Relaxed crystal structures

LaCu2O4 (C2/c), relaxed in r2SCAN+U:
{"group": "C2/c", "cell": {"a": 8.161, "b": 9.754, "c": 5.846, "beta": 133.48}, "sites": [["La", "4e", 0, 0.3756, 0.25], ["Cu", "4a", 0, 0, 0], ["Cu", "4c", 0.25, 0.25, 0], ["O", "8f", 0.1518, 0.1766, 0.1798], ["O", "8f", 0.2257, 0.4226, 0.1085]]}

Cu2WO4 (I41/amd), relaxed in r2SCAN:
{"group": "I4_1/amd", "origin": 2, "cell": {"a": 6.449, "c": 10.095}, "sites": [["Cu", "8e", 0, 0.25, 0.2444], ["W", "4a", 0, 0.75, 0.125], ["O", "16h", 0, 0.0301, 0.7681]]}

Cs2Cu2GeO4 (Fddd), relaxed in r2SCAN+U:
{"group": "Fddd", "origin": 1, "cell": {"a": 23.344, "b": 12.899, "c": 11.244}, "sites": [["Ge", "8a", 0, 0, 0], ["Ge", "8b", 0, 0, 0.5], ["Cu", "32h", 0.0357, 0.0778, 0.2513], ["O", "32h", 0.0409, 0.0837, 0.0899], ["O", "32h", 0.0447, 0.0805, 0.4132], ["Cs", "32h", 0.0798, 0.2589, 0.5615]]}

Cu6TiGeTa6O22 (R-3), relaxed in r2SCAN+U:
{"group": "R-3", "cell": {"a": 6.212, "c": 36.468}, "sites": [["Ge", "3a", 0, 0, 0], ["Ti", "3b", 0, 0, 0.5], ["Cu", "9e", 0.5, 0, 0], ["Cu", "9d", 0.5, 0, 0.5], ["Ta", "18f", 0.3636, 0.0006, 0.2509], ["O", "18f", 0.7525, -0.0002, 0.2509], ["O", "6c", 0, 0, 0.0919], ["O", "6c", 0, 0, 0.4063], ["O", "18f", 0.2297, 0.2703, 0.0293], ["O", "18f", 0.7235, 0.7604, 0.531]]}

Cu6SnTa6SiO22 (R-3), relaxed in r2SCAN+U:
{"group": "R-3", "cell": {"a": 6.215, "c": 36.367}, "sites": [["Si", "3a", 0, 0, 0], ["Sn", "3b", 0, 0, 0.5], ["Cu", "9e", 0.5, 0, 0], ["Cu", "9d", 0.5, 0, 0.5], ["Ta", "18f", 0.3644, 0.0024, 0.2528], ["O", "18f", 0.7525, -0.0008, 0.253], ["O", "6c", 0, 0, 0.0904], ["O", "6c", 0, 0, 0.4049], ["O", "18f", 0.2191, 0.2576, 0.0277], ["O", "18f", 0.7127, 0.752, 0.5325]]}

Cu6AlTa7O22 (R-3), relaxed in r2SCAN+U:
{"group": "R-3", "cell": {"a": 6.212, "c": 36.827}, "sites": [["Al", "3a", 0, 0, 0], ["Ta", "3b", 0, 0, 0.5], ["Cu", "9e", 0.5, 0, 0], ["Cu", "9d", 0.5, 0, 0.5], ["Ta", "18f", 0.3649, 0.0028, 0.2529], ["O", "18f", 0.7513, -0.001, 0.2514], ["O", "6c", 0, 0, 0.0921], ["O", "6c", 0, 0, 0.4074], ["O", "18f", 0.2328, 0.2708, 0.0295], ["O", "18f", 0.7234, 0.7569, 0.5313]]}

Cu3GeTa2NbO11 (C2/c), relaxed in r2SCAN:
{"group": "C2/c", "cell": {"a": 10.707, "b": 6.231, "c": 12.515, "beta": 106.39}, "sites": [["Ge", "4c", 0.25, 0.25, 0], ["Cu", "4d", 0.75, 0.25, 0], ["Cu", "4b", 0, 0.5, 0], ["Cu", "4a", 0, 0, 0], ["Nb", "4e", 0, 0.1103, 0.75], ["Ta", "8f", 0.1822, 0.5669, 0.7503], ["O", "4e", 0, 0.5093, 0.75], ["O", "8f", 0.3744, 0.3742, 0.7488], ["O", "8f", 0.8432, 0.7498, 0.2792], ["O", "8f", 0.9156, 0.8454, 0.0882], ["O", "8f", 0.7592, 0.498, 0.0877], ["O", "8f", 0.6627, 0.9042, 0.0884]]}

Cu3GeTaNb2O11 (C2/c), relaxed in r2SCAN:
{"group": "C2/c", "cell": {"a": 10.902, "b": 6.137, "c": 12.553, "beta": 107.15}, "sites": [["Ge", "4c", 0.25, 0.25, 0], ["Cu", "4d", 0.75, 0.25, 0], ["Cu", "4b", 0, 0.5, 0], ["Cu", "4a", 0, 0, 0], ["Ta", "4e", 0, 0.1208, 0.75], ["Nb", "8f", 0.1789, 0.5728, 0.7489], ["O", "4e", 0, 0.4877, 0.75], ["O", "8f", 0.3831, 0.368, 0.7531], ["O", "8f", 0.8422, 0.7522, 0.2784], ["O", "8f", 0.9139, 0.8508, 0.0874], ["O", "8f", 0.7609, 0.4979, 0.0894], ["O", "8f", 0.6643, 0.9106, 0.0869]]}

Cu3HfTa3O11 (C2/c), relaxed in r2SCAN:
{"group": "C2/c", "cell": {"a": 11.057, "b": 6.167, "c": 13.109, "beta": 106.52}, "sites": [["Hf", "4c", 0.25, 0.25, 0], ["Cu", "4d", 0.75, 0.25, 0], ["Cu", "4b", 0, 0.5, 0], ["Cu", "4a", 0, 0, 0], ["Ta", "4e", 0, 0.121, 0.75], ["Ta", "8f", 0.1753, 0.5778, 0.7488], ["O", "4e", 0, 0.4839, 0.75], ["O", "8f", 0.3858, 0.3667, 0.7524], ["O", "8f", 0.8367, 0.7527, 0.2658], ["O", "8f", 0.9256, 0.8626, 0.0935], ["O", "8f", 0.7648, 0.4763, 0.0962], ["O", "8f", 0.6548, 0.9179, 0.0933]]}

Cu3GeTa2NbO11 (C2/c), relaxed in r2SCAN+U:
{"group": "C2/c", "cell": {"a": 10.713, "b": 6.235, "c": 12.518, "beta": 106.41}, "sites": [["Ge", "4c", 0.25, 0.25, 0], ["Cu", "4d", 0.75, 0.25, 0], ["Cu", "4b", 0, 0.5, 0], ["Cu", "4a", 0, 0, 0], ["Nb", "4e", 0, 0.1103, 0.75], ["Ta", "8f", 0.1823, 0.5666, 0.7503], ["O", "4e", 0, 0.5094, 0.75], ["O", "8f", 0.3747, 0.3741, 0.7489], ["O", "8f", 0.8434, 0.7498, 0.2798], ["O", "8f", 0.9154, 0.8425, 0.0891], ["O", "8f", 0.7582, 0.5001, 0.0884], ["O", "8f", 0.6646, 0.9048, 0.0891]]}

Cu3GeTa2NbO11 (C2221), relaxed in r2SCAN+U:
{"group": "C222_1", "cell": {"a": 6.237, "b": 10.673, "c": 12.11}, "sites": [["Ge", "4b", 0, 0.6683, 0.25], ["Cu", "4b", 0, 0.1801, 0.25], ["Cu", "8c", 0.2728, 0.9108, 0.25], ["Nb", "4a", 0.3588, 0, 0], ["Ta", "8c", 0.8166, 0.1823, 0.0004], ["O", "4a", 0.7604, 0, 0], ["O", "8c", 0.6264, 0.373, -0.0014], ["O", "8c", 0.5007, 0.1662, 0.9669], ["O", "8c", 0.3925, 0.0369, 0.1597], ["O", "8c", 0.7508, 0.1776, 0.1608], ["O", "8c", 0.8613, 0.7889, 0.1599]]}

Cu3GeTa2NbO11 (C2/c), relaxed in r2SCAN+U:
{"group": "C2/c", "cell": {"a": 10.222, "b": 6.363, "c": 13.038, "beta": 106.16}, "sites": [["Nb", "4c", 0.25, 0.25, 0], ["Cu", "4d", 0.75, 0.25, 0], ["Cu", "4b", 0, 0.5, 0], ["Cu", "4a", 0, 0, 0], ["Ge", "4e", 0, 0.1017, 0.75], ["Ta", "8f", 0.1876, 0.5914, 0.754], ["O", "4e", 0, 0.5865, 0.75], ["O", "8f", 0.36, 0.4091, 0.75], ["O", "8f", 0.8586, 0.7238, 0.2706], ["O", "8f", 0.9195, 0.8665, 0.0969], ["O", "8f", 0.7663, 0.4826, 0.0897], ["O", "8f", 0.6516, 0.8821, 0.0949]]}
